Relaxed structures: amorphous Sb43Ge10Te47

A learned potential made each cell by melting and quenching, and DFT then relaxed it at 0 K.

A cell of the glass, with its volume free (Ge10Sb42Te46), relaxed in r2SCAN+rVV10:
98
Lattice="14.8715 0 0 0 14.8715 0 0 0 14.8715" pbc="T T T"
Sb 5.752 4.061 0.003
Sb 2.144 6.563 0.017
Te 11.712 0.554 0.312
Te 14.659 11.784 0.287
Sb 9.496 13.108 0.524
Te 7.837 10.611 0.618
Te 8.32 6.571 0.896
Sb 5.59 7.872 1.141
Sb 5.151 0.204 1.371
Te 2.662 8.961 1.44
Te 7.773 2.388 1.51
Te 14.647 3.08 1.493
Sb 3.752 12.525 1.454
Ge 9.788 8.933 1.656
Te 1.063 0.652 1.814
Te 4.458 5.421 2.181
Sb 13.658 13.612 2.265
Te 11.533 11.52 2.497
Sb 8.218 14.242 2.853
Ge 6.152 10.97 3.018
Sb 0.852 6.637 3.316
Te 11.415 6.607 3.337
Sb 13.516 8.514 3.331
Sb 10.463 0.91 3.766
Te 6.496 8.407 3.811
Sb 0.389 11.746 3.933
Sb 7.931 4.086 4.02
Te 3.277 2.373 4.103
Sb 2.761 13.382 4.09
Sb 12.544 4.062 4.198
Te 8.423 11.715 4.391
Sb 2.653 8.302 4.881
Sb 11.257 13.187 5.021
Te 6.062 0.134 5.243
Sb 5.073 4.311 5.193
Te 14.213 1.129 5.366
Te 4.306 11.346 5.467
Te 14.787 5.123 5.559
Sb 8.803 2.055 5.847
Sb 9.763 8.14 5.911
Ge 13.493 8.711 6.016
Sb 13.934 12.923 6.212
Sb 1.625 2.426 6.558
Te 10.975 3.883 6.583
Te 7.95 5.988 6.639
Sb 6.738 12.56 6.605
Te 11.971 10.718 6.695
Te 3.339 6.368 6.874
Te 0.964 9.403 6.942
Ge 5.846 7.856 7.145
Ge 4.855 0.718 7.504
Te 11.97 7.133 7.477
Te 2.406 14.619 7.465
Sb 12.319 1.347 7.612
Te 9.652 13.856 7.63
Te 5.062 3.25 7.926
Te 8.286 9.75 7.892
Te 14.299 2.635 9.173
Te 4.353 10.922 9.205
Sb 14.845 5.512 9.261
Te 13.277 13.976 9.509
Te 6.274 14.598 9.484
Ge 10.95 12.781 9.631
Te 5.893 6.756 9.667
Te 13.982 9.807 9.818
Te 9.068 3.814 9.853
Sb 8.56 7.727 9.854
Sb 1.749 7.98 10.34
Sb 11.23 10.175 10.255
Sb 2.179 1.774 10.608
Te 2.229 4.685 10.778
Ge 7.57 11.673 10.773
Sb 4.064 13.373 10.78
Te 10.921 2.106 11.016
Sb 0.58 11.882 11.095
Te 12.813 6.13 11.18
Sb 4.371 8.895 11.25
Te 9.451 13.614 11.621
Te 4.637 1.562 12.143
Te 8.047 9.298 12.164
Sb 7.572 4.314 12.264
Ge 12.691 3.796 12.351
Sb 12.916 0.004 12.608
Te 5.831 12.317 12.849
Ge 13.439 12.247 12.867
Te 0.541 8.136 12.967
Sb 2.292 10.445 12.985
Sb 0.846 0.883 13.063
Sb 11.075 10.935 13.079
Sb 9.447 6.391 13.19
Te 4.44 6.364 13.271
Sb 0.271 3.637 13.601
Sb 9.281 2.292 13.687
Sb 7.064 14.608 14.099
Ge 2.044 12.937 14.257
Te 11.138 4.375 14.498
Te 11.721 8.593 14.548
Sb 3.586 2.135 14.717

A cell of the glass, with its volume free (Ge10Sb44Te48), relaxed in r2SCAN+rVV10:
102
Lattice="15.156 0 0 0 15.156 0 0 0 15.156" pbc="T T T"
Te 12.643 3.46 0.014
Te 13.72 7.136 0.446
Sb 0.186 2.73 0.526
Te 8.964 4.841 0.472
Te 1.63 5.359 0.462
Sb 1.002 9.621 0.464
Te 2.529 12.22 0.479
Ge 7.351 2.706 0.553
Sb 6.949 6.816 0.75
Sb 10.629 12.685 0.67
Sb 7.827 11.769 0.874
Te 3.156 1.172 1.239
Te 10.235 0.354 1.361
Te 6.384 14.104 1.546
Te 14.377 15.015 1.554
Te 3.495 8.701 1.7
Sb 3.691 3.825 2.024
Sb 11.372 7.265 2.11
Te 11.597 9.95 2.981
Sb 14.499 11.655 3.006
Te 6.69 2.786 3.132
Ge 1.847 12.761 3.076
Sb 11.128 3.521 3.18
Te 0.324 3.785 3.205
Sb 8.124 7.812 3.156
Sb 6.788 10.336 3.188
Sb 1.557 0.275 3.385
Sb 15.013 8.878 3.712
Ge 6.628 0.266 3.886
Sb 12.753 5.72 4.227
Sb 2.633 9.485 4.278
Sb 6 6.237 4.429
Sb 10.053 13.169 4.372
Te 12.385 1.243 4.478
Sb 4.088 12.301 4.584
Te 4.298 0.05 5.099
Ge 14.867 2.148 5.42
Te 14.375 13.127 5.417
Sb 9.412 4.044 5.497
Te 8.259 11.254 5.453
Sb 8.705 0.223 5.678
Sb 3.77 7.46 5.954
Sb 11.321 9.82 5.994
Te 10.706 6.466 6.101
Te 2.807 3.355 6.281
Te 13.963 8.665 6.344
Sb 1.182 5.625 6.616
Sb 11.85 12.687 6.606
Sb 11.237 2.297 7.013
Te 13.564 4.046 7.035
Te 7.14 6.716 6.951
Sb 5.795 9.244 6.963
Te 6.373 3.029 7.31
Sb 1.099 10.797 7.253
Te 3.61 12.143 7.38
Te 7.191 14.042 7.604
Te 0.748 0.663 8.008
Sb 4.049 3.098 8.905
Te 1.98 8.668 8.884
Te 11.445 9.253 8.954
Ge 7.979 2.58 9.348
Te 9.936 4.351 9.28
Te 14.565 11.848 9.341
Te 3.964 0.138 9.395
Sb 1.057 5.467 9.491
Te 4.728 6.229 9.548
Te 10.19 11.651 9.454
Sb 13.462 6.475 9.739
Sb 4.904 9.102 9.699
Sb 14.983 2.768 9.883
Sb 8.434 15.061 9.913
Te 8.008 8.326 9.97
Ge 0.127 14.264 10.022
Te 6.631 11.965 10.512
Ge 6.033 0.551 11.056
Te 13.003 15.082 11.075
Te 2.872 11.836 11.257
Te 6.437 3.128 11.429
Ge 8.689 10.546 11.496
Te 13.775 8.689 11.606
Sb 12.224 12.408 11.703
Sb 2.228 14.717 11.731
Te 1.702 2.49 12.037
Te 13.259 4.676 12.001
Sb 10.355 4.317 12.127
Sb 7.949 6.653 12.189
Sb 4.599 6.072 12.38
Te 10.059 1.523 12.634
Sb 1.611 5.891 12.785
Sb 1.586 8.803 12.864
Sb 5.128 12.03 12.87
Te 9.82 13.198 13.118
Sb 11.989 7.363 13.399
Te 4.539 8.737 13.354
Te 5.191 14.939 13.377
Sb 7.809 8.862 14.009
Te 13.831 11.641 14.257
Sb 0.414 13.8 14.397
Ge 12.059 0.891 14.486
Ge 8.12 0.412 14.735
Te 5.087 3.639 14.715
Te 10.543 9.512 14.694

A cell of the glass, with its volume free (Ge10Sb42Te46), relaxed in r2SCAN+rVV10:
98
Lattice="14.8582 0 0 0 14.8582 0 0 0 14.8582" pbc="T T T"
Te 2.161 1.795 0.246
Ge 10.762 4.357 0.163
Sb 10.292 14.592 0.195
Te 3.344 5.865 0.704
Te 12.391 10.416 0.737
Sb 13.455 13.708 0.779
Sb 13.955 1.696 1.173
Sb 0.593 5.893 1.155
Sb 6.38 1.699 1.387
Te 8.396 4.517 1.459
Te 11.063 2.098 1.731
Te 4.936 14.02 1.726
Te 12.176 6.289 1.814
Sb 3.499 8.468 2.148
Sb 1.172 13.12 2.103
Te 0.638 8.461 2.458
Sb 9.652 7.765 2.613
Te 8.41 12.286 2.652
Te 6.693 8.693 2.76
Sb 10.507 10.449 3.406
Sb 2.065 0.658 3.559
Sb 5.993 5.926 3.614
Te 3.484 11.285 3.567
Te 7.912 1.059 3.769
Te 1.101 4.619 3.926
Sb 14.445 11.404 3.961
Sb 14.442 2.127 4.098
Te 4.539 3.098 4.247
Te 12.952 13.779 4.32
Sb 11.044 4.139 4.64
Sb 6.357 10.67 4.928
Sb 3.662 6.952 5.103
Sb 14.079 6.309 5.348
Sb 10.144 6.847 5.324
Sb 5.726 0.344 5.522
Sb 9.872 13.394 5.548
Te 12.877 9.503 5.751
Sb 1.83 11.485 5.845
Te 8.981 9.75 5.904
Sb 8.66 3.327 6.061
Sb 7.488 6.029 6.075
Te 2.009 14.306 6.166
Sb 4.431 4.56 6.633
Te 12.928 4.062 6.779
Te 4.963 8.846 6.762
Te 7.407 13.144 6.938
Sb 13.612 0.128 6.986
Te 10.824 0.775 7.133
Sb 11.255 11.376 7.328
Te 2.044 3.103 7.402
Te 0.986 7.147 7.358
Ge 14.835 9.677 7.841
Te 6.161 1.717 8.027
Sb 11.29 6.604 8.485
Te 9.118 4.427 8.701
Te 13.539 12.701 8.652
Te 4.349 12.669 8.77
Ge 3.721 1.872 9.009
Te 8.902 7.988 9.305
Ge 0.015 4.267 9.401
Te 4.531 6.106 9.671
Sb 9.614 10.696 9.743
Te 14.096 1.687 9.783
Te 13.289 8.489 9.813
Sb 2.355 9.607 9.81
Sb 11.128 2.725 10.041
Sb 2.682 14.473 10.124
Te 9.478 14.475 10.6
Ge 3.904 3.751 10.662
Te 12.439 5.168 10.84
Ge 4.098 11.248 11.087
Te 6.207 9.501 11.19
Sb 2.74 7.37 11.537
Sb 11.734 10.116 11.631
Te 0.796 11.221 11.614
Sb 7.652 12.095 11.606
Te 1.577 4.152 11.768
Sb 7.373 1.261 11.862
Sb 7.352 5.442 12.034
Te 4.515 14.792 12.224
Sb 11.427 0.641 12.534
Ge 0.761 1.585 12.493
Te 9.338 3.357 12.505
Sb 10.509 7.629 12.642
Te 13.623 13.68 12.777
Te 5.388 3.571 12.856
Ge 4.872 8.088 13.055
Te 13.502 3.015 13.52
Te 14.78 7.581 13.46
Te 9.679 11.791 13.574
Sb 0.696 10.206 14.322
Ge 7.754 0.227 14.399
Te 8.596 8.762 14.411
Te 3.68 10.081 14.521
Ge 12.366 7.988 14.606
Sb 2.846 13.946 14.628
Sb 6.882 6.487 14.701
Sb 7.03 12.474 14.756

A cell of the glass, with its volume free (Ge10Sb44Te48), relaxed in r2SCAN+rVV10:
102
Lattice="15.1662 0 0 0 15.1662 0 0 0 15.1662" pbc="T T T"
Ge 10.665 3.213 0.135
Sb 6.72 2.748 0.162
Te 0.836 10.072 0.42
Te 6.453 11.89 0.408
Sb 1.676 14.157 0.626
Sb 8.688 4.893 0.88
Sb 12.91 10.89 0.91
Sb 3.218 11.705 0.991
Ge 10.963 1.105 1.362
Ge 14.505 3.098 1.364
Te 12.067 7.008 1.619
Ge 14.89 7.074 1.641
Te 10.6 12.522 1.647
Te 8.286 8.342 1.807
Sb 5.18 5.929 2.054
Te 3.026 7.739 2.239
Te 13.426 0.819 2.262
Sb 7.898 13.724 2.456
Sb 3.544 3.583 2.76
Sb 5.138 14.672 2.866
Te 6.067 2.218 2.995
Sb 6.159 9.958 3.043
Te 1.864 0.182 3.198
Te 0.014 4.816 3.229
Sb 12.065 4.779 3.377
Te 14.261 11.606 3.388
Te 9.499 0.859 3.497
Te 8.977 4.553 3.778
Te 10.232 10.504 4.277
Sb 8.811 7.365 4.416
Te 3.442 11.084 4.424
Sb 7.726 11.813 4.732
Ge 14.168 1.902 5.142
Te 6.073 7.951 5.123
Sb 12.192 12.718 5.1
Sb 1.368 13.298 5.293
Te 12.52 6.669 5.372
Te 3.342 3.818 5.541
Te 5.496 14.373 5.617
Te 11.64 2.545 6.07
Sb 5.929 4.753 6.119
Te 2.212 7.551 6.282
Sb 14.563 9.434 6.511
Te 14.168 14.68 6.501
Ge 10.652 9.215 6.689
Sb 3.05 0.048 6.772
Te 9.503 14.105 6.852
Sb 3.543 9.969 6.995
Te 0.066 3.756 7.245
Te 6.76 2.277 7.344
Sb 12.587 4.864 7.539
Sb 12.454 11.135 7.541
Te 9.206 5.79 7.554
Te 1.098 11.295 7.911
Te 8.47 10.071 8.025
Te 5.106 6.182 8.51
Te 5.819 12.185 8.481
Ge 7.437 14.42 8.603
Te 14.102 7.679 8.732
Sb 1.593 6.597 8.915
Sb 4.33 2.722 9.137
Sb 3.392 13.463 9.088
Sb 11.273 13.997 9.079
Sb 11.834 1.742 9.181
Sb 14.782 1.723 9.229
Sb 8.533 3.601 9.239
Sb 8.128 7.689 9.55
Te 10.825 8.191 10.457
Te 4.916 0.295 10.599
Sb 6.085 4.546 10.606
Te 8.98 13.925 10.809
Te 2.522 8.475 10.876
Sb 15.109 9.815 11.089
Sb 9.526 10.836 11.118
Sb 14.921 3.802 11.278
Te 11.085 4.65 11.343
Te 6.724 9.974 11.36
Te 0.794 14.45 11.429
Te 2.558 3.345 11.674
Te 12.56 11.947 11.802
Te 11.892 0.85 12.049
Ge 2.793 0.726 12.26
Te 7.81 1.95 12.395
Ge 10.256 2.74 12.905
Te 8.023 6.253 13.074
Sb 10.746 7.104 13.081
Te 13.862 8.243 13.136
Sb 0.782 11.759 13.172
Te 3.615 11.583 13.326
Sb 14.329 1.932 13.381
Sb 5.994 13.863 13.597
Te 9.784 9.966 13.923
Sb 7.15 8.861 13.955
Sb 0.434 6.18 14.194
Sb 13.416 13.091 14.227
Te 4.658 5.445 14.486
Sb 2.814 7.828 14.536
Ge 7.888 0.308 14.728
Sb 3.924 0.516 14.721
Sb 13.004 4.261 14.651
Sb 10.549 14.369 14.708
Te 1.523 2.948 15.133

A cell of the glass, with its volume free (Ge10Sb42Te46), relaxed in r2SCAN+rVV10:
98
Lattice="14.9094 0 0 0 14.9094 0 0 0 14.9094" pbc="T T T"
Sb 10.058 2.75 0.555
Te 8.73 13.396 0.602
Te 14.495 8.58 0.86
Te 5.057 6.361 1.069
Te 9.977 9.316 1.169
Te 14.301 3.368 1.682
Sb 1.611 6.752 1.656
Ge 0.559 11.705 1.949
Sb 10.705 0.241 1.955
Sb 11.599 4.858 1.953
Sb 5.989 9.058 2.105
Sb 3.339 10.488 2.203
Te 12.835 12.119 2.303
Te 1.027 14.474 2.343
Sb 3.498 2.371 2.42
Te 5.715 0.64 2.509
Sb 7.482 3.657 2.606
Te 9.011 6.074 2.974
Sb 9.832 11.52 3.138
Sb 13.617 0.812 3.496
Sb 4.955 4.75 3.489
Te 7.009 11.713 3.482
Ge 2.09 8.543 3.577
Sb 0.279 5.174 3.724
Sb 12.898 6.986 3.809
Te 3.716 12.334 4.357
Sb 2.542 0.651 4.683
Te 14.738 9.143 4.763
Ge 8.124 2.742 5.026
Te 10.74 2.579 5.066
Ge 8.189 8.52 5.144
Te 10.672 9.609 5.148
Sb 6.556 0.552 5.34
Te 13.089 13.63 5.475
Te 0.228 2.216 5.565
Te 3.666 7.788 5.573
Sb 1.323 11.703 6.036
Te 9.436 13.387 6.024
Sb 12.155 5.587 6.277
Sb 6.795 12.236 6.269
Sb 9.294 6.315 6.385
Te 4.579 2.25 6.463
Sb 7.079 4.509 6.727
Sb 1.196 6.362 7.041
Sb 3.362 10.1 7.291
Te 7.139 9.63 7.398
Sb 11.126 11.604 7.477
Sb 13.416 0.504 7.671
Ge 10.979 1.809 7.656
Sb 1.933 14.011 7.844
Te 12.607 7.829 7.917
Te 14.227 10.77 8.28
Sb 3.132 4.649 8.401
Te 7.66 0.574 8.566
Te 4.426 13.193 8.786
Ge 14.593 4.797 8.898
Sb 1.51 8.728 9.006
Te 1.238 2.681 9.148
Sb 8.443 3.355 9.054
Te 8.907 6.584 9.237
Te 12.132 3.756 9.298
Sb 9.463 9.892 9.349
Sb 4.99 1.025 9.426
Te 11.675 13.873 9.518
Ge 0.571 12.522 9.716
Te 4.292 7.772 9.804
Sb 11.535 6.717 10.413
Te 6.064 4.002 10.558
Te 7.749 11.473 10.895
Te 2.37 11.11 10.988
Sb 3.04 5.633 11.146
Te 0.225 6.342 11.161
Te 13.639 13.326 11.449
Te 11.254 9.299 11.724
Te 9.775 1.173 11.795
Te 6.23 14.581 11.943
Sb 13.842 2.751 12.23
Sb 4.99 9.542 12.259
Sb 3.041 1.447 12.4
Te 7.38 7.855 12.435
Te 10.193 5.053 12.779
Ge 6.599 3.766 13.122
Sb 0.612 9.728 13.081
Ge 8.662 10.282 13.316
Sb 10.469 12.701 13.432
Ge 11.654 1.884 13.531
Te 4.011 13.982 13.536
Sb 7.749 1.427 13.77
Sb 14.509 5.015 13.875
Te 2.972 8.288 13.874
Te 0.742 1.347 13.957
Te 4.159 3.531 14.095
Te 0.815 12.296 14.229
Sb 7.798 5.857 14.43
Sb 12.06 6.508 14.452
Te 6.164 10.858 14.754
Te 12.554 14.613 14.777
Sb 12.096 10.695 14.851

A cell of the glass, with its volume free (Ge10Sb44Te48), relaxed in r2SCAN+rVV10:
102
Lattice="15.154 0 0 0 15.154 0 0 0 15.154" pbc="T T T"
Sb 0.735 2.594 0.062
Te 8.266 12.037 0.094
Te 1.299 7.319 0.364
Te 6.821 8.16 0.452
Te 10.701 9.828 0.634
Sb 11.847 2.196 0.806
Te 7.853 3.395 0.797
Te 4.341 14.044 0.814
Ge 14.643 9.559 0.898
Te 13.013 12.108 1.081
Sb 5.098 2.315 1.4
Sb 4.504 5.131 1.425
Ge 12.503 8.073 1.547
Ge 3.644 9.641 1.632
Sb 10.081 13.792 1.698
Te 14.111 4.072 1.82
Te 10.352 5.941 2.053
Sb 7.436 5.768 2.336
Sb 7.782 10.068 2.392
Te 2.097 1.855 2.586
Sb 1.9 5.632 2.572
Te 1.275 10.772 2.572
Sb 14.304 14.043 2.624
Sb 7.624 14.981 2.638
Te 5.196 11.436 3.248
Te 12.088 0.533 3.301
Sb 8.974 2.183 3.638
Sb 2.259 14.43 3.793
Sb 12.372 9.006 4.05
Te 3.36 7.496 4.201
Te 14.429 7.071 4.539
Ge 1.188 8.929 4.491
Sb 10.279 7.062 4.738
Te 9.756 11.609 4.722
Te 7.076 3.871 4.821
Te 7.069 8.286 5.036
Te 13.635 12.556 5.006
Te 4.866 15.035 4.953
Sb 14.525 2.412 5.226
Te 11.708 4.656 5.164
Sb 7.681 13.657 5.216
Te 3.686 3.922 5.713
Sb 4.86 10.008 5.72
Sb 1.245 0.504 6.178
Te 9.153 0.706 6.393
Sb 1.028 4.535 6.415
Ge 8.468 10.067 6.485
Ge 0.658 10.082 6.611
Te 2.336 12.09 6.905
Ge 15.113 13.484 6.931
Sb 4.188 1.493 7.152
Sb 13.122 9.888 7.154
Ge 14.031 7.224 7.337
Te 12.894 1.634 7.441
Sb 7.042 2.29 7.6
Sb 6.473 11.562 7.645
Te 10.284 8.566 7.679
Te 1.536 7.833 7.795
Sb 12.303 4.353 7.928
Te 5.268 7.329 8.443
Sb 9.432 4.197 8.466
Te 9.51 12.302 9.129
Te 0.657 4.015 9.179
Sb 13.552 13.322 9.185
Te 4.464 14.307 9.565
Sb 5.545 9.809 9.825
Te 14.074 10.594 9.766
Sb 2.63 10.587 9.892
Sb 2.731 1.526 10.107
Sb 9.002 6.662 10.1
Te 7.23 0.992 10.236
Te 4.828 3.617 10.176
Ge 3.932 6.118 10.396
Sb 12.012 6.636 10.439
Sb 1.133 6.614 10.45
Te 11.353 0.717 10.716
Sb 10.867 10.312 10.779
Te 0.228 14.54 10.886
Sb 9.35 2.743 10.961
Sb 12.755 3.982 11.469
Sb 2.798 13.027 11.477
Sb 9.509 13.892 11.49
Te 8.429 9.547 12.152
Te 7.608 5.366 12.319
Te 2.154 9.135 12.435
Sb 5.291 7.038 12.548
Te 11.687 12.388 12.524
Te 0.088 4.589 12.738
Te 12.323 8.184 12.751
Te 2.781 1.135 12.969
Te 5.135 11.55 12.984
Sb 14.953 10.578 13.521
Sb 5.196 2.559 13.591
Te 11.256 4.345 13.807
Sb 3.682 5.017 13.861
Sb 9.522 7.832 14.105
Sb 6.395 13.855 14.059
Te 13.836 0.781 14.541
Te 1.236 12.792 14.454
Te 9.981 0.354 14.608
Sb 13.607 5.999 14.855
Ge 3.499 11.667 15.11
